Relaxed structures from a DFT study of a free-standing (001) film of 6 cation layers cut from polar orthorhombic (Pca21) ZrO2; polar axis c, with 1 NH3 taken up on each face per 27 Å² cell, faces named by its polarization as cut

They can include metastable forms, forms that only their symmetry keeps from distorting, and reference structures, such as a clean host or a free molecule. Many lattices were held, and may come from another functional. Learned potentials proposed many of the starting structures, and made any amorphous part.

A film (6 H, 2 N, 24 O and 12 Zr atoms), relaxed in r2SCAN+rVV10:
44
Lattice="5.0622 0 0 0 5.2732 0 0 0 31.5" pbc="T T F"
H 3.161 4.264 6.996
H 2.809 2.687 7.161
N 2.752 3.584 7.632
H 1.76 3.834 7.793
O 5.036 2.051 8.486
O 0.364 4.69 8.51
Zr 4.178 3.531 9.514
Zr 1.008 0.904 9.698
O 2.565 2.18 10.425
O 2.612 4.826 10.439
O 0.059 2.289 11.064
O 0.012 4.92 11.059
Zr 3.611 0.934 11.901
Zr 1.548 3.573 11.886
O 2.177 0.006 12.974
O 2.961 2.639 12.976
O 4.699 0.904 13.673
O 0.448 3.545 13.661
Zr 4.053 2.633 14.741
Zr 1.101 5.268 14.746
O 2.548 1.27 15.661
O 2.6 3.9 15.663
O 0.027 4.037 16.149
O 0.064 1.409 16.152
Zr 3.649 0.03 17.079
Zr 1.514 2.672 17.063
O 2.855 1.661 18.195
O 2.291 4.292 18.201
O 4.821 0.12 18.746
O 0.347 2.776 18.811
Zr 4.028 1.805 19.884
Zr 1.132 4.383 19.917
O 2.596 0.383 20.861
O 2.616 3.028 20.859
O 0.103 0.58 21.148
O 0.093 3.21 21.47
Zr 1.556 1.698 22.231
Zr 3.764 4.627 22.332
O 2.917 0.843 23.343
O 2.442 3.35 23.486
N 0.298 0.146 23.695
H 1.072 4.851 24.031
H 2.829 2.821 24.193
H 4.89 0.539 24.504

A film (6 H, 2 N, 24 O and 12 Zr atoms), relaxed in r2SCAN+rVV10:
44
Lattice="5.0622 0 0 0 5.2732 0 0 0 31.8" pbc="T T F"
H 3.095 4.247 7
H 2.745 2.67 7.164
N 2.687 3.566 7.635
H 1.695 3.814 7.795
O 4.976 2.037 8.488
O 0.294 4.675 8.511
Zr 4.113 3.513 9.518
Zr 0.943 0.887 9.7
O 2.501 2.164 10.426
O 2.547 4.81 10.438
O 5.06 2.27 11.068
O 5.007 4.901 11.062
Zr 3.546 0.919 11.903
Zr 1.485 3.558 11.887
O 2.091 0.01 12.962
O 2.918 2.643 12.969
O 4.616 0.875 13.682
O 0.402 3.514 13.673
Zr 3.992 2.617 14.743
Zr 1.034 5.251 14.745
O 2.482 1.261 15.642
O 2.543 3.898 15.642
O 0.012 1.383 16.159
O 5.014 4.018 16.16
Zr 3.564 0.026 17.059
Zr 1.461 2.665 17.057
O 2.941 1.769 18.119
O 2.092 4.402 18.129
O 4.638 0 18.833
O 0.404 2.632 18.84
Zr 4.01 1.723 19.899
Zr 1.008 4.357 19.915
O 2.495 0.373 20.734
O 2.549 3.014 20.739
O 5.054 0.478 21.376
O 5.009 3.105 21.364
Zr 1.55 1.754 22.102
Zr 3.442 4.401 22.284
O 2.575 0.601 23.315
O 2.202 3.237 23.292
H 0.801 4.104 24.004
N 4.871 4.351 24.165
H 4.812 5.247 24.636
H 4.464 3.67 24.8
